Relaxed structures: Fm-3m Na2Te(110) on Pbcn CaNb2O6(010)

2 cells of Na2Te(110) on 1 of CaNb2O6(010), with [1-10] along [001]; the film is strained by +3.7% and +1.9% in the plane and −1.8% along its normal. The learned potential PET-MAD placed the film on the substrate, for up to three pairs of terminations. DFT then relaxed up to 6 Å on each side of the interface, with the rest of the substrate held and the rest of the film rigid, and the same atoms of each slab alone.

The interface (14 Ca, 32 Na, 28 Nb, 84 O and 16 Te atoms), relaxed in r2SCAN+rVV10:
174
Lattice="5.2063 0 0 0 14.9812 0 0 0 51.84" pbc="T T F"
O 0.32 1.59 6.541
O 2.274 13.392 6.543
O 4.796 6.008 6.787
O 3.007 8.973 6.783
O 2.954 3.638 6.981
O 4.852 11.348 6.98
Nb 1.454 2.492 7.566
Ca 1.3 7.485 7.551
Nb 1.143 12.488 7.571
Ca 3.902 14.978 7.745
Nb 4.035 4.93 7.968
Nb 3.771 10.048 7.965
O 0.427 3.802 8.485
O 2.174 11.177 8.485
O 2.224 1.213 8.579
O 2.556 5.975 8.634
O 0.049 9.008 8.627
O 0.377 13.768 8.584
O 5.184 6.03 9.478
O 2.627 8.95 9.476
O 4.765 1.37 9.607
O 3.041 13.609 9.603
O 3.139 3.835 9.878
O 4.67 11.148 9.878
Nb 1.456 5.067 10.187
Nb 1.146 9.915 10.183
Ca 1.302 -0.001 10.388
Ca 3.904 7.488 10.704
Nb 4.148 2.488 10.86
Nb 3.663 12.495 10.859
O 0.608 3.67 11.218
O 1.998 11.311 11.215
O 2.091 6.205 11.402
O 0.514 8.775 11.399
O 2.679 1.481 11.569
O 5.131 13.501 11.57
O 0.059 1.481 12.345
O 2.544 13.5 12.345
O 4.716 6.162 12.498
O 3.093 8.819 12.498
O 3.25 3.636 12.747
O 4.56 11.345 12.747
Nb 1.562 2.472 13.03
Nb 1.041 12.509 13.03
Ca 1.302 7.491 13.243
Ca 3.905 0 13.537
Nb 4.165 5.018 13.75
Nb 3.644 9.963 13.75
O 0.647 3.854 14.033
O 1.956 11.127 14.033
O 2.113 1.329 14.283
O 0.49 13.652 14.283
O 2.663 6.01 14.435
O 5.147 8.972 14.435
O 0.059 6.01 15.214
O 2.544 8.972 15.214
O 4.716 1.329 15.366
O 3.093 13.652 15.366
O 3.25 3.854 15.615
O 4.56 11.127 15.615
Nb 1.562 5.018 15.899
Nb 1.041 9.963 15.899
Ca 1.302 0 16.112
Ca 3.905 7.491 16.405
Nb 4.165 2.472 16.618
Nb 3.644 12.509 16.618
O 0.647 3.636 16.901
O 1.956 11.345 16.901
O 2.113 6.162 17.151
O 0.49 8.819 17.151
O 2.663 1.481 17.303
O 5.147 13.5 17.303
O 0.059 1.481 18.082
O 2.544 13.5 18.082
O 4.716 6.162 18.234
O 3.093 8.819 18.234
O 3.25 3.636 18.484
O 4.56 11.345 18.484
Nb 1.562 2.472 18.767
Nb 1.041 12.509 18.767
Ca 1.302 7.491 18.98
Ca 3.905 0 19.273
Nb 4.165 5.018 19.486
Nb 3.644 9.963 19.486
O 0.647 3.854 19.77
O 1.956 11.127 19.77
O 2.113 1.329 20.019
O 0.49 13.652 20.019
O 2.663 6.01 20.171
O 5.147 8.972 20.171
O 0.039 6.007 20.988
O 2.565 8.975 20.989
O 4.728 1.317 21.066
O 3.082 13.656 21.058
O 3.242 3.846 21.326
O 4.567 11.135 21.331
Nb 1.56 5.015 21.63
Nb 1.042 9.964 21.632
Ca 1.302 14.976 21.843
Nb 4.15 2.449 22.311
Ca 3.906 7.49 22.269
Nb 3.654 12.531 22.313
O 0.639 3.62 22.599
O 1.962 11.361 22.602
O 2.12 6.159 22.889
O 0.49 8.815 22.889
O 2.675 1.464 23.011
O 5.118 13.528 23.02
O 0.037 1.459 23.79
O 2.545 13.54 23.774
O 3.158 3.676 24.155
O 4.658 11.3 24.163
O 4.728 6.184 24.279
O 3.083 8.791 24.289
Nb 1.505 2.514 24.491
Nb 1.094 12.47 24.494
Ca 1.31 7.478 24.698
Ca 3.903 14.977 24.826
Nb 3.941 4.941 25.318
Nb 3.884 10.023 25.326
O 0.537 3.781 25.428
O 2.098 11.239 25.43
O 2.178 1.381 25.74
O 0.404 13.581 25.758
O 2.567 5.946 25.982
O 0.073 9.025 25.955
Na 1.457 1.933 27.818
Na 1.121 12.84 27.791
Na 1.515 5.419 27.911
Na 1.052 9.346 27.965
Te 4.077 3.765 28.095
Te 3.691 11.008 28.135
Te 1.287 14.879 30.314
Na 3.926 1.732 30.434
Te 1.283 7.375 30.422
Na 3.856 13.057 30.445
Na 3.916 5.607 30.505
Na 3.858 9.135 30.526
Na 1.286 1.785 32.935
Te 3.888 3.637 32.935
Na 1.285 5.489 32.935
Na 1.286 9.276 32.935
Te 3.888 11.127 32.935
Na 1.285 12.98 32.935
Na 3.888 1.744 35.443
Na 3.889 5.53 35.443
Te 1.285 7.382 35.444
Na 3.888 9.234 35.443
Na 3.889 13.021 35.443
Te 1.285 14.873 35.444
Na 1.286 1.785 37.952
Te 3.888 3.637 37.952
Na 1.285 5.489 37.951
Na 1.286 9.276 37.952
Te 3.888 11.127 37.952
Na 1.285 12.98 37.951
Na 3.888 1.744 40.459
Na 3.889 5.53 40.46
Te 1.285 7.382 40.46
Na 3.888 9.234 40.459
Na 3.889 13.021 40.46
Te 1.285 14.873 40.46
Na 1.285 1.779 42.939
Na 1.284 5.495 42.939
Na 1.285 9.27 42.939
Na 1.284 12.986 42.939
Te 3.887 3.639 43.02
Te 3.887 11.13 43.02
Na 3.893 1.529 45.319
Na 3.893 5.746 45.32
Na 3.893 9.019 45.319
Na 3.893 13.237 45.32
Te 1.291 7.384 45.37
Te 1.291 14.875 45.37

The strained slab of Fm-3m Na2Te(110) alone (32 Na and 16 Te atoms), relaxed in r2SCAN+rVV10:
48
Lattice="5.2063 0 0 0 14.9812 0 0 0 30.72" pbc="T T F"
Na 1.296 1.993 6.744
Te 3.901 3.627 6.689
Na 1.295 5.257 6.746
Na 1.282 9.485 6.746
Te 3.886 11.117 6.689
Na 1.282 12.748 6.745
Te 1.284 7.371 9.043
Te 1.283 14.863 9.041
Na 3.893 1.73 9.114
Na 3.892 5.524 9.117
Na 3.886 9.216 9.118
Na 3.884 13.012 9.113
Na 1.284 1.772 11.596
Te 3.887 3.623 11.597
Na 1.284 5.476 11.596
Na 1.284 9.262 11.596
Te 3.887 11.114 11.597
Na 1.284 12.966 11.596
Na 3.887 1.73 14.104
Na 3.887 5.517 14.104
Te 1.284 7.369 14.105
Na 3.887 9.221 14.104
Na 3.887 13.007 14.104
Te 1.284 14.859 14.105
Na 1.284 1.772 16.613
Te 3.887 3.623 16.613
Na 1.284 5.476 16.612
Na 1.284 9.262 16.613
Te 3.887 11.114 16.613
Na 1.284 12.966 16.612
Na 3.887 1.73 19.12
Na 3.887 5.517 19.121
Te 1.284 7.369 19.121
Na 3.887 9.221 19.12
Na 3.887 13.007 19.121
Te 1.284 14.859 19.121
Na 1.283 1.766 21.601
Na 1.282 5.482 21.6
Na 1.283 9.256 21.601
Na 1.282 12.973 21.6
Te 3.885 3.626 21.681
Te 3.885 11.117 21.681
Na 3.891 1.515 23.98
Na 3.891 5.733 23.981
Te 1.289 7.371 24.031
Na 3.891 9.006 23.98
Na 3.891 13.223 23.981
Te 1.289 14.861 24.031
